Relaxed structures from a DFT study of an adlayer of CO on Si-terminated C49-TiSi2(021) (axes a < c < b)

They can include metastable forms and reference structures, such as a clean host or a free molecule. Learned potentials proposed many of the starting structures, and made any amorphous part.

A slab (C16O16Si60Ti30), relaxed in rev-vdW-DF2 with the first 50 atoms held:
122
Lattice="11.7086 0 0 -1.6479 11.592 0 0 0 25" pbc="T T F"
Si 1.822 2.099 6
Si 10.859 4.418 6
Si 8.188 6.736 6
Si 5.517 9.055 6
Si 2.845 11.373 6
Si 8.806 2.053 6.371
Si 6.135 4.371 6.371
Si 3.464 6.689 6.371
Si 0.793 9.008 6.371
Si 9.83 11.326 6.371
Ti 7.108 0.096 7.026
Ti 4.437 2.414 7.026
Ti 1.766 4.732 7.026
Ti -0.906 7.051 7.026
Ti 8.132 9.369 7.026
Ti 11.299 2.226 7.299
Ti 8.627 4.544 7.299
Ti 5.956 6.863 7.299
Ti 3.285 9.181 7.299
Ti 0.614 11.499 7.299
Si 9.6 0.269 7.954
Si 6.929 2.587 7.954
Si 4.258 4.906 7.954
Si 1.586 7.224 7.954
Si -1.085 9.543 7.954
Si 4.876 0.222 8.325
Si 2.205 2.541 8.325
Si -0.466 4.859 8.325
Si 8.571 7.177 8.325
Si 5.9 9.496 8.325
Si 0.732 0.844 9.162
Si 9.77 3.162 9.162
Si 7.098 5.481 9.162
Si 4.427 7.799 9.162
Si 1.756 10.117 9.162
Si 7.717 0.797 9.533
Si 5.045 3.115 9.533
Si 2.374 5.434 9.533
Si -0.297 7.752 9.533
Si 8.74 10.07 9.533
Ti 3.347 1.158 10.188
Ti 0.676 3.477 10.188
Ti 9.713 5.795 10.188
Ti 7.042 8.114 10.188
Ti 4.371 10.432 10.188
Ti 10.209 0.97 10.46
Ti 7.538 3.289 10.46
Ti 4.866 5.607 10.46
Ti 2.195 7.926 10.46
Ti -0.476 10.244 10.46
Si 5.813 1.335 11.081
Si 3.175 3.647 11.084
Si 0.493 5.975 11.083
Si 9.541 8.261 11.081
Si 6.861 10.604 11.066
Si 1.102 1.261 11.528
Si 10.13 3.587 11.528
Si 4.799 8.228 11.548
Si 7.473 5.888 11.553
Si 2.107 10.546 11.553
Si 5.956 4.15 12.242
Si 0.599 8.8 12.242
Si 8.652 1.866 12.3
Si 3.297 6.497 12.28
Si 9.667 11.147 12.3
Si 1.249 4.137 12.643
Si 3.9 1.888 12.725
Si 10.357 6.445 12.724
Si 7.654 8.801 12.662
Si 4.964 11.135 12.662
Ti 11.158 2.064 13.446
Ti 6.44 2.055 13.624
Ti 3.831 4.375 13.621
Ti 8.674 4.5 13.594
Ti 1.121 6.727 13.621
Ti 5.947 6.859 13.562
Ti 10.165 8.984 13.624
Ti 3.282 9.172 13.562
Ti 0.563 11.539 13.594
Ti 7.456 11.289 13.65
Si 4.756 0.117 14.129
Si 8.483 7.044 14.128
Si 5.811 9.395 14.128
Si 1.945 2.6 14.338
Si -0.371 4.611 14.339
Si 8.766 2.089 14.737
Si 6.236 4.435 14.688
Si 3.501 6.732 14.731
Si 0.842 9.116 14.688
Si 9.871 11.291 14.737
C 10.994 1.875 15.419
C 6.25 7.34 15.535
C 3.711 9.538 15.536
C 2.569 0.426 15.566
C 6.004 1.586 15.586
C 3.769 3.867 15.605
C 9.097 4.926 15.566
C 0.63 6.594 15.606
C 9.763 8.483 15.585
C 0.96 3.804 15.71
C 7.184 10.983 15.668
C 6.337 4.606 16.547
C 0.989 9.243 16.547
O 10.961 1.837 16.623
C 3.425 6.641 16.593
O 2.769 0.64 16.702
O 5.806 1.396 16.725
C 8.626 2.231 16.694
O 3.769 3.59 16.739
O 9.28 5.158 16.701
O 0.357 6.555 16.741
O 6.403 7.59 16.671
O 9.604 8.258 16.724
O 3.936 9.723 16.672
C 10.023 11.17 16.694
O 7.048 10.831 16.819
O 1.023 3.876 16.888
O 6.435 4.791 17.67
O 3.264 6.453 17.712
O 1.15 9.369 17.671
O 8.244 2.36 17.758
O -1.517 10.807 17.759

A slab (C16O16Si60Ti30), relaxed in rev-vdW-DF2 with the first 50 atoms held:
122
Lattice="11.7086 0 0 -1.6479 11.592 0 0 0 25" pbc="T T F"
Si 1.822 2.099 6
Si 10.859 4.418 6
Si 8.188 6.736 6
Si 5.517 9.055 6
Si 2.845 11.373 6
Si 8.806 2.053 6.371
Si 6.135 4.371 6.371
Si 3.464 6.689 6.371
Si 0.793 9.008 6.371
Si 9.83 11.326 6.371
Ti 7.108 0.096 7.026
Ti 4.437 2.414 7.026
Ti 1.766 4.732 7.026
Ti -0.906 7.051 7.026
Ti 8.132 9.369 7.026
Ti 11.299 2.226 7.299
Ti 8.627 4.544 7.299
Ti 5.956 6.863 7.299
Ti 3.285 9.181 7.299
Ti 0.614 11.499 7.299
Si 9.6 0.269 7.954
Si 6.929 2.587 7.954
Si 4.258 4.906 7.954
Si 1.586 7.224 7.954
Si -1.085 9.543 7.954
Si 4.876 0.222 8.325
Si 2.205 2.541 8.325
Si -0.466 4.859 8.325
Si 8.571 7.177 8.325
Si 5.9 9.496 8.325
Si 0.732 0.844 9.162
Si 9.77 3.162 9.162
Si 7.098 5.481 9.162
Si 4.427 7.799 9.162
Si 1.756 10.117 9.162
Si 7.717 0.797 9.533
Si 5.045 3.115 9.533
Si 2.374 5.434 9.533
Si -0.297 7.752 9.533
Si 8.74 10.07 9.533
Ti 3.347 1.158 10.188
Ti 0.676 3.477 10.188
Ti 9.713 5.795 10.188
Ti 7.042 8.114 10.188
Ti 4.371 10.432 10.188
Ti 10.209 0.97 10.46
Ti 7.538 3.289 10.46
Ti 4.866 5.607 10.46
Ti 2.195 7.926 10.46
Ti -0.476 10.244 10.46
Si 5.835 1.341 11.071
Si 3.14 3.649 11.125
Si 0.513 5.963 11.093
Si 9.525 8.297 11.085
Si 6.867 10.587 11.089
Si 1.047 1.227 11.53
Si 10.161 3.589 11.477
Si 7.44 5.936 11.485
Si 4.799 8.219 11.541
Si 2.139 10.537 11.543
Si 9.59 11.078 12.228
Si 5.978 4.189 12.263
Si 3.31 6.482 12.27
Si 0.631 8.812 12.289
Si 8.685 1.915 12.353
Si 10.296 6.486 12.629
Si 3.969 1.864 12.687
Si 7.685 8.794 12.735
Si 4.993 11.121 12.665
Si 1.257 4.219 12.787
Ti 8.522 4.453 13.204
Ti 3.295 9.156 13.543
Ti 0.633 11.433 13.542
Ti 6.412 2.019 13.578
Ti 11.176 2.308 13.552
Ti 1.157 6.679 13.637
Ti 6.021 6.859 13.563
Ti 10.161 9.032 13.638
Ti 3.857 4.387 13.665
Ti 7.487 11.319 13.667
Si 4.775 0.086 14.11
Si 2.046 2.382 14.192
Si 5.826 9.389 14.161
Si 10.956 4.906 14.284
Si 8.622 6.924 14.285
Si 6.232 4.579 14.693
Si 3.571 6.777 14.704
Si 0.831 9.022 14.732
Si 9.925 11.469 14.665
Si 8.831 2.077 14.766
C 7.947 3.686 15.058
C 11.004 2.824 15.541
C 3.659 9.649 15.506
C 1.112 11.504 15.521
C 5.916 1.64 15.557
C 9.729 5.853 15.632
C 1.026 6.09 15.598
C 6.399 7.115 15.569
C 9.689 8.829 15.631
C 4.079 4.283 15.698
C 7.123 10.973 15.675
C 2.026 2.567 16.015
O 7.152 4.129 16.102
C 11.589 0.041 16.523
C 3.61 6.981 16.579
C 0.75 8.836 16.602
O 3.833 9.9 16.64
O 5.704 1.526 16.697
O 10.961 3.046 16.698
O 1.005 5.748 16.716
O 6.574 7.257 16.716
O 1.306 11.532 16.682
O 9.6 5.705 16.804
O 9.424 8.75 16.764
O 6.956 10.811 16.817
O 4.22 4.243 16.863
O 2.004 2.638 17.161
O 11.522 0.162 17.658
O 3.66 7.156 17.704
O 0.591 8.496 17.684
C 8.476 2.098 17.834
O 8.318 2.384 18.917

A slab (C18O18Si60Ti30), relaxed in rev-vdW-DF2 with the first 50 atoms held:
126
Lattice="11.7086 0 0 -1.6479 11.592 0 0 0 25" pbc="T T F"
Si 1.822 2.099 6
Si 10.859 4.418 6
Si 8.188 6.736 6
Si 5.517 9.055 6
Si 2.845 11.373 6
Si 8.806 2.053 6.371
Si 6.135 4.371 6.371
Si 3.464 6.689 6.371
Si 0.793 9.008 6.371
Si 9.83 11.326 6.371
Ti 7.108 0.096 7.026
Ti 4.437 2.414 7.026
Ti 1.766 4.732 7.026
Ti -0.906 7.051 7.026
Ti 8.132 9.369 7.026
Ti 11.299 2.226 7.299
Ti 8.627 4.544 7.299
Ti 5.956 6.863 7.299
Ti 3.285 9.181 7.299
Ti 0.614 11.499 7.299
Si 9.6 0.269 7.954
Si 6.929 2.587 7.954
Si 4.258 4.906 7.954
Si 1.586 7.224 7.954
Si -1.085 9.543 7.954
Si 4.876 0.222 8.325
Si 2.205 2.541 8.325
Si -0.466 4.859 8.325
Si 8.571 7.177 8.325
Si 5.9 9.496 8.325
Si 0.732 0.844 9.162
Si 9.77 3.162 9.162
Si 7.098 5.481 9.162
Si 4.427 7.799 9.162
Si 1.756 10.117 9.162
Si 7.717 0.797 9.533
Si 5.045 3.115 9.533
Si 2.374 5.434 9.533
Si -0.297 7.752 9.533
Si 8.74 10.07 9.533
Ti 3.347 1.158 10.188
Ti 0.676 3.477 10.188
Ti 9.713 5.795 10.188
Ti 7.042 8.114 10.188
Ti 4.371 10.432 10.188
Ti 10.209 0.97 10.46
Ti 7.538 3.289 10.46
Ti 4.866 5.607 10.46
Ti 2.195 7.926 10.46
Ti -0.476 10.244 10.46
Si 5.822 1.324 11.095
Si 3.148 3.639 11.123
Si 0.517 5.959 11.08
Si 9.525 8.302 11.075
Si 6.858 10.588 11.084
Si 1.049 1.246 11.523
Si 10.156 3.606 11.498
Si 7.475 5.937 11.503
Si 4.822 8.225 11.54
Si 2.104 10.508 11.523
Si 9.615 11.113 12.235
Si 8.674 1.919 12.306
Si 6.011 4.222 12.282
Si 3.342 6.498 12.261
Si 0.612 8.796 12.273
Si 10.305 6.499 12.618
Si 3.967 1.87 12.725
Si 7.692 8.781 12.724
Si 5.005 11.124 12.683
Si 1.254 4.218 12.754
Ti 8.551 4.476 13.341
Ti 11.193 2.317 13.54
Ti 6.02 6.849 13.542
Ti 3.314 9.127 13.531
Ti 0.557 11.438 13.547
Ti 6.438 2.043 13.588
Ti 3.806 4.39 13.619
Ti 1.194 6.663 13.591
Ti 10.155 9.054 13.62
Ti 7.473 11.319 13.612
Si 4.741 0.056 14.213
Si 2.044 2.4 14.2
Si 5.836 9.376 14.151
Si 10.996 4.955 14.293
Si 8.697 6.97 14.335
Si 8.825 2.117 14.622
Si 6.219 4.47 14.576
Si 3.591 6.767 14.698
Si 0.846 8.972 14.709
Si 9.834 11.488 14.663
C 8.348 4.329 15.414
C 11.035 2.852 15.542
C 1.195 5.93 15.496
C 6.42 7.158 15.546
C 3.766 9.289 15.502
C 6.551 2.216 15.639
C 4.095 4.147 15.644
C 9.682 8.986 15.616
C 6.956 11.084 15.604
C 0.516 11.322 15.554
C 10.108 6.202 15.689
C 4.748 0.319 16.033
C 2.022 2.467 16.029
C 11.273 0.122 16.536
O 8.342 4.365 16.594
O 1.235 5.487 16.581
C 3.667 6.759 16.619
C 0.848 8.651 16.561
O 10.986 3.084 16.692
O 6.596 7.342 16.689
O 3.949 9.353 16.666
O 6.664 11.014 16.732
O 0.482 11.267 16.734
O 6.585 2.303 16.805
O 4.232 3.991 16.797
O 9.412 8.959 16.752
O 10.242 6.307 16.856
O 4.735 0.474 17.17
O 1.991 2.452 17.177
O 10.958 0.274 17.619
O 0.763 8.237 17.625
O 3.825 6.598 17.733
C 8.712 2.067 18.901
C 6.71 5.417 19.112
O 7.629 5.795 19.658
O 8.195 2.422 19.846

A slab (C18O18Si60Ti30), relaxed in rev-vdW-DF2 with the first 50 atoms held:
126
Lattice="11.7086 0 0 -1.6479 11.592 0 0 0 25" pbc="T T F"
Si 1.822 2.099 6
Si 10.859 4.418 6
Si 8.188 6.736 6
Si 5.517 9.055 6
Si 2.845 11.373 6
Si 8.806 2.053 6.371
Si 6.135 4.371 6.371
Si 3.464 6.689 6.371
Si 0.793 9.008 6.371
Si 9.83 11.326 6.371
Ti 7.108 0.096 7.026
Ti 4.437 2.414 7.026
Ti 1.766 4.732 7.026
Ti -0.906 7.051 7.026
Ti 8.132 9.369 7.026
Ti 11.299 2.226 7.299
Ti 8.627 4.544 7.299
Ti 5.956 6.863 7.299
Ti 3.285 9.181 7.299
Ti 0.614 11.499 7.299
Si 9.6 0.269 7.954
Si 6.929 2.587 7.954
Si 4.258 4.906 7.954
Si 1.586 7.224 7.954
Si -1.085 9.543 7.954
Si 4.876 0.222 8.325
Si 2.205 2.541 8.325
Si -0.466 4.859 8.325
Si 8.571 7.177 8.325
Si 5.9 9.496 8.325
Si 0.732 0.844 9.162
Si 9.77 3.162 9.162
Si 7.098 5.481 9.162
Si 4.427 7.799 9.162
Si 1.756 10.117 9.162
Si 7.717 0.797 9.533
Si 5.045 3.115 9.533
Si 2.374 5.434 9.533
Si -0.297 7.752 9.533
Si 8.74 10.07 9.533
Ti 3.347 1.158 10.188
Ti 0.676 3.477 10.188
Ti 9.713 5.795 10.188
Ti 7.042 8.114 10.188
Ti 4.371 10.432 10.188
Ti 10.209 0.97 10.46
Ti 7.538 3.289 10.46
Ti 4.866 5.607 10.46
Ti 2.195 7.926 10.46
Ti -0.476 10.244 10.46
Si 5.808 1.326 11.117
Si 3.185 3.644 11.088
Si 0.489 5.984 11.088
Si 9.532 8.256 11.116
Si 6.856 10.598 11.068
Si 1.111 1.282 11.496
Si 10.15 3.598 11.496
Si 7.455 5.87 11.519
Si 4.799 8.228 11.533
Si 2.09 10.526 11.519
Si 5.962 4.15 12.233
Si 0.599 8.805 12.232
Si 8.667 1.88 12.274
Si 3.3 6.501 12.288
Si 9.679 11.164 12.274
Si 1.271 4.161 12.63
Si 7.647 8.828 12.682
Si 4.994 11.132 12.683
Si 3.919 1.906 12.777
Si 10.373 6.467 12.775
Ti 11.195 2.107 13.352
Ti 8.724 4.464 13.514
Ti 5.92 6.867 13.518
Ti 3.294 9.148 13.518
Ti 0.519 11.585 13.517
Ti 6.463 2.086 13.622
Ti 3.846 4.369 13.629
Ti 1.112 6.741 13.627
Ti 10.193 9.011 13.621
Ti 7.439 11.271 13.604
Si 4.723 0.087 14.192
Si 8.457 7.006 14.191
Si 5.806 9.386 14.166
Si 1.954 2.611 14.315
Si -0.362 4.62 14.311
Si 8.858 2.084 14.565
Si 9.849 11.38 14.564
Si 6.284 4.49 14.661
Si 3.487 6.719 14.721
Si 0.89 9.173 14.659
C 10.927 1.801 15.438
C 1.868 0.358 15.534
C 9.144 4.237 15.527
C 5.982 7.343 15.5
C 3.768 9.286 15.499
C 3.825 3.777 15.591
C 0.519 6.636 15.587
C 6.734 1.957 15.663
C 0.954 3.801 15.687
C 10.039 9.263 15.659
C 7.28 11.09 15.666
C 4.606 0.324 16.009
C 8.702 6.943 16.009
C 6.393 4.674 16.534
C 1.072 9.293 16.529
O 10.903 1.773 16.623
C 3.301 6.512 16.583
O 1.771 0.515 16.696
O 3.839 3.428 16.707
O 9.322 4.174 16.689
O 0.165 6.6 16.701
O 6.018 7.533 16.662
O 3.958 9.354 16.659
O 6.861 1.888 16.826
O 9.964 9.38 16.824
O 7.201 11 16.819
O 1.009 3.867 16.865
O 4.542 0.447 17.148
O 8.827 6.905 17.149
O 3.014 6.188 17.644
O 6.47 4.77 17.667
O 1.173 9.368 17.663
C 9.102 2.858 19.505
C 9.745 11.321 19.471
O -0.85 11.149 19.597
O 10.195 2.975 19.783

A slab (C18O18Si60Ti30), relaxed in rev-vdW-DF2 with the first 50 atoms held:
126
Lattice="11.7086 0 0 -1.6479 11.592 0 0 0 25" pbc="T T F"
Si 1.822 2.099 6
Si 10.859 4.418 6
Si 8.188 6.736 6
Si 5.517 9.055 6
Si 2.845 11.373 6
Si 8.806 2.053 6.371
Si 6.135 4.371 6.371
Si 3.464 6.689 6.371
Si 0.793 9.008 6.371
Si 9.83 11.326 6.371
Ti 7.108 0.096 7.026
Ti 4.437 2.414 7.026
Ti 1.766 4.732 7.026
Ti -0.906 7.051 7.026
Ti 8.132 9.369 7.026
Ti 11.299 2.226 7.299
Ti 8.627 4.544 7.299
Ti 5.956 6.863 7.299
Ti 3.285 9.181 7.299
Ti 0.614 11.499 7.299
Si 9.6 0.269 7.954
Si 6.929 2.587 7.954
Si 4.258 4.906 7.954
Si 1.586 7.224 7.954
Si -1.085 9.543 7.954
Si 4.876 0.222 8.325
Si 2.205 2.541 8.325
Si -0.466 4.859 8.325
Si 8.571 7.177 8.325
Si 5.9 9.496 8.325
Si 0.732 0.844 9.162
Si 9.77 3.162 9.162
Si 7.098 5.481 9.162
Si 4.427 7.799 9.162
Si 1.756 10.117 9.162
Si 7.717 0.797 9.533
Si 5.045 3.115 9.533
Si 2.374 5.434 9.533
Si -0.297 7.752 9.533
Si 8.74 10.07 9.533
Ti 3.347 1.158 10.188
Ti 0.676 3.477 10.188
Ti 9.713 5.795 10.188
Ti 7.042 8.114 10.188
Ti 4.371 10.432 10.188
Ti 10.209 0.97 10.46
Ti 7.538 3.289 10.46
Ti 4.866 5.607 10.46
Ti 2.195 7.926 10.46
Ti -0.476 10.244 10.46
Si 5.808 1.332 11.111
Si 3.158 3.657 11.108
Si 0.488 5.984 11.096
Si 9.543 8.256 11.118
Si 6.861 10.589 11.073
Si 1.111 1.296 11.505
Si 10.145 3.608 11.504
Si 7.478 5.89 11.519
Si 4.818 8.238 11.531
Si 2.097 10.537 11.518
Si 0.611 8.83 12.247
Si 8.659 1.883 12.253
Si 5.999 4.182 12.26
Si 3.342 6.521 12.288
Si 9.69 11.18 12.292
Si 1.225 4.211 12.676
Si 7.675 8.789 12.705
Si 4.986 11.138 12.665
Si 3.9 1.905 12.769
Si 10.35 6.44 12.808
Ti 11.195 2.134 13.378
Ti 8.634 4.425 13.476
Ti 5.958 6.861 13.495
Ti 3.299 9.141 13.523
Ti 0.513 11.582 13.51
Ti 6.435 2.071 13.607
Ti 3.853 4.363 13.618
Ti 1.18 6.772 13.609
Ti 10.184 9.018 13.609
Ti 7.445 11.254 13.596
Si 5.788 9.397 14.13
Si 4.723 0.09 14.194
Si 1.943 2.615 14.27
Si 8.532 6.991 14.282
Si 8.842 2.001 14.53
Si -0.378 4.855 14.618
Si 9.86 11.387 14.593
Si 6.275 4.515 14.687
Si 3.572 6.687 14.708
Si 0.863 9.159 14.677
C 6.151 7.487 15.442
C 1.901 0.498 15.512
C 10.945 1.881 15.454
C 3.854 3.66 15.54
C 8.752 3.862 15.49
C 3.66 9.184 15.524
C 6.665 1.855 15.639
C 1.274 6.811 15.608
C 9.847 9.055 15.643
C 1.062 3.824 15.725
C 7.286 11.074 15.658
C 4.585 0.217 16.021
C 9.04 6.405 16.061
C 10.503 5.7 16.236
O 10.893 1.877 16.633
O 3.886 3.237 16.631
C 6.322 4.623 16.602
O 6.228 7.795 16.574
C 0.862 9.423 16.563
O 1.818 0.728 16.664
O 8.807 3.682 16.665
C 3.753 6.462 16.662
O 3.809 9.206 16.691
O 6.798 1.74 16.794
O 1.368 6.85 16.786
O 9.647 9.082 16.79
O 7.188 10.992 16.81
O 1.198 3.816 16.895
O 8.357 6.407 17.049
O 4.525 0.259 17.166
O 10.906 5.591 17.352
O 6.283 4.507 17.732
O 3.975 6.064 17.704
O 0.74 9.67 17.667
C 9.688 11.55 19.04
O 10.782 0.591 19.8

A slab (C18O18Si60Ti30), relaxed in rev-vdW-DF2 with the first 50 atoms held:
126
Lattice="11.7086 0 0 -1.6479 11.592 0 0 0 25" pbc="T T F"
Si 1.822 2.099 6
Si 10.859 4.418 6
Si 8.188 6.736 6
Si 5.517 9.055 6
Si 2.845 11.373 6
Si 8.806 2.053 6.371
Si 6.135 4.371 6.371
Si 3.464 6.689 6.371
Si 0.793 9.008 6.371
Si 9.83 11.326 6.371
Ti 7.108 0.096 7.026
Ti 4.437 2.414 7.026
Ti 1.766 4.732 7.026
Ti -0.906 7.051 7.026
Ti 8.132 9.369 7.026
Ti 11.299 2.226 7.299
Ti 8.627 4.544 7.299
Ti 5.956 6.863 7.299
Ti 3.285 9.181 7.299
Ti 0.614 11.499 7.299
Si 9.6 0.269 7.954
Si 6.929 2.587 7.954
Si 4.258 4.906 7.954
Si 1.586 7.224 7.954
Si -1.085 9.543 7.954
Si 4.876 0.222 8.325
Si 2.205 2.541 8.325
Si -0.466 4.859 8.325
Si 8.571 7.177 8.325
Si 5.9 9.496 8.325
Si 0.732 0.844 9.162
Si 9.77 3.162 9.162
Si 7.098 5.481 9.162
Si 4.427 7.799 9.162
Si 1.756 10.117 9.162
Si 7.717 0.797 9.533
Si 5.045 3.115 9.533
Si 2.374 5.434 9.533
Si -0.297 7.752 9.533
Si 8.74 10.07 9.533
Ti 3.347 1.158 10.188
Ti 0.676 3.477 10.188
Ti 9.713 5.795 10.188
Ti 7.042 8.114 10.188
Ti 4.371 10.432 10.188
Ti 10.209 0.97 10.46
Ti 7.538 3.289 10.46
Ti 4.866 5.607 10.46
Ti 2.195 7.926 10.46
Ti -0.476 10.244 10.46
Si 5.846 1.324 11.091
Si 3.17 3.637 11.069
Si 0.486 5.974 11.066
Si 9.504 8.29 11.119
Si 6.864 10.601 11.108
Si 1.118 1.299 11.513
Si 10.155 3.602 11.535
Si 7.435 5.876 11.525
Si 4.785 8.222 11.514
Si 2.138 10.536 11.496
Si 5.939 4.148 12.229
Si 8.673 1.877 12.283
Si 3.31 6.521 12.306
Si 0.653 8.842 12.276
Si 9.721 11.196 12.314
Si 3.996 1.842 12.709
Si 1.288 4.18 12.658
Si 10.337 6.499 12.694
Si 4.953 11.106 12.749
Si 7.621 8.865 12.776
Ti 0.621 11.512 13.43
Ti 11.303 2.214 13.504
Ti 5.853 6.902 13.534
Ti 3.184 9.059 13.453
Ti 6.505 2.104 13.623
Ti 3.805 4.335 13.613
Ti 8.669 4.487 13.552
Ti 1.092 6.657 13.616
Ti 10.162 9.031 13.612
Ti 7.506 11.334 13.614
Si 2.112 2.424 14.092
Si -0.535 4.757 14.155
Si 8.418 7.024 14.198
Si 4.807 0.072 14.272
Si 5.678 9.494 14.376
Si 0.822 9.12 14.564
Si 9.949 11.449 14.626
Si 8.878 2.081 14.724
Si 6.216 4.505 14.658
Si 3.451 6.616 14.735
C 2.277 0.173 15.489
C 0.005 2.566 15.499
C 9.195 4.558 15.523
C 5.798 7.313 15.514
C 2.776 8.803 15.473
C 6.328 2.102 15.645
C 3.554 3.722 15.565
C 0.625 6.565 15.621
C 7.782 10.84 15.593
C -1.297 9.211 15.673
C 8.549 7.246 16.015
C 5.058 10.226 16.132
C 3.733 11.203 16.073
C 6.376 4.723 16.53
O 2.302 0.321 16.643
C 9.008 1.91 16.621
O 0.206 2.769 16.634
O 3.49 3.386 16.684
O 9.413 4.589 16.683
C 3.377 6.395 16.732
O 5.772 7.435 16.687
O 2.7 8.704 16.664
O 7.92 10.528 16.707
O 6.232 2.128 16.811
O 0.357 6.55 16.756
O -1.193 9.265 16.838
O 3.228 11.47 17.12
O 8.619 7.35 17.156
O 5.459 9.957 17.221
O 6.562 4.894 17.642
O 9.06 1.581 17.71
O 3.137 5.939 17.745
C 0.026 0.244 18.578
C 1.318 9.373 19.312
O 0.316 0.113 19.665
O 2.073 8.682 19.801

A slab (C18O18Si60Ti30), relaxed in rev-vdW-DF2 with the first 50 atoms held:
126
Lattice="11.7086 0 0 -1.6479 11.592 0 0 0 25" pbc="T T F"
Si 1.822 2.099 6
Si 10.859 4.418 6
Si 8.188 6.736 6
Si 5.517 9.055 6
Si 2.845 11.373 6
Si 8.806 2.053 6.371
Si 6.135 4.371 6.371
Si 3.464 6.689 6.371
Si 0.793 9.008 6.371
Si 9.83 11.326 6.371
Ti 7.108 0.096 7.026
Ti 4.437 2.414 7.026
Ti 1.766 4.732 7.026
Ti -0.906 7.051 7.026
Ti 8.132 9.369 7.026
Ti 11.299 2.226 7.299
Ti 8.627 4.544 7.299
Ti 5.956 6.863 7.299
Ti 3.285 9.181 7.299
Ti 0.614 11.499 7.299
Si 9.6 0.269 7.954
Si 6.929 2.587 7.954
Si 4.258 4.906 7.954
Si 1.586 7.224 7.954
Si -1.085 9.543 7.954
Si 4.876 0.222 8.325
Si 2.205 2.541 8.325
Si -0.466 4.859 8.325
Si 8.571 7.177 8.325
Si 5.9 9.496 8.325
Si 0.732 0.844 9.162
Si 9.77 3.162 9.162
Si 7.098 5.481 9.162
Si 4.427 7.799 9.162
Si 1.756 10.117 9.162
Si 7.717 0.797 9.533
Si 5.045 3.115 9.533
Si 2.374 5.434 9.533
Si -0.297 7.752 9.533
Si 8.74 10.07 9.533
Ti 3.347 1.158 10.188
Ti 0.676 3.477 10.188
Ti 9.713 5.795 10.188
Ti 7.042 8.114 10.188
Ti 4.371 10.432 10.188
Ti 10.209 0.97 10.46
Ti 7.538 3.289 10.46
Ti 4.866 5.607 10.46
Ti 2.195 7.926 10.46
Ti -0.476 10.244 10.46
Si 5.818 1.305 11.12
Si 3.169 3.644 11.076
Si 0.459 5.977 11.131
Si 9.566 8.254 11.117
Si 6.857 10.617 11.087
Si 1.093 1.29 11.524
Si 10.141 3.621 11.519
Si 7.507 5.935 11.501
Si 4.822 8.246 11.501
Si 2.094 10.512 11.531
Si 0.6 8.77 12.209
Si 8.674 1.92 12.285
Si 6.02 4.229 12.253
Si 3.346 6.545 12.289
Si 9.679 11.169 12.296
Si 1.286 4.179 12.635
Si 7.664 8.795 12.643
Si 3.927 1.902 12.729
Si 5.025 11.11 12.755
Si 10.333 6.47 12.896
Ti 5.904 6.764 13.35
Ti 11.175 2.182 13.462
Ti 8.573 4.598 13.486
Ti 3.405 9.106 13.533
Ti 2.158 0.007 13.563
Ti 6.444 2.059 13.58
Ti 3.802 4.347 13.559
Ti 1.158 6.755 13.631
Ti 10.231 9.023 13.62
Ti 7.478 11.339 13.587
Si 4.729 0.057 14.188
Si 1.994 2.582 14.267
Si 6.023 9.275 14.308
Si 8.355 7.255 14.365
Si 6.201 4.434 14.533
Si -0.29 4.723 14.523
Si 8.798 2.189 14.578
Si 3.559 6.709 14.592
Si 0.961 9.194 14.632
Si 9.837 11.336 14.733
C 5.757 6.46 15.428
C 2.12 0.588 15.529
C 10.795 2.169 15.512
C 6.496 2.235 15.643
C 3.989 4.086 15.605
C 8.278 4.65 15.552
C 10.221 8.476 15.592
C 3.853 8.934 15.552
C 6.951 11.435 15.576
C 1.214 3.706 15.744
C 1.39 6.726 15.675
C 7.359 8.541 15.707
C 4.876 0.089 16.014
C 10.831 5.275 16.237
C 1.054 9.46 16.491
O 5.774 6.428 16.609
C 9.702 11.135 16.64
O 2.108 0.815 16.688
O 10.743 2.182 16.694
O 8.165 4.68 16.719
O 10.24 8.177 16.723
O 4.033 8.902 16.712
O 6.646 11.463 16.702
O 6.509 2.32 16.807
O 4.078 3.941 16.755
O 1.499 6.715 16.84
O 1.355 3.657 16.915
O 7.427 8.675 16.877
O 4.959 0.089 17.16
O 10.773 5.346 17.376
O 1.107 9.658 17.613
O 9.409 10.816 17.694
C 3.981 6.274 19.162
C 8.484 2.091 19.252
O 4.781 5.8 19.81
O 7.68 1.753 19.977
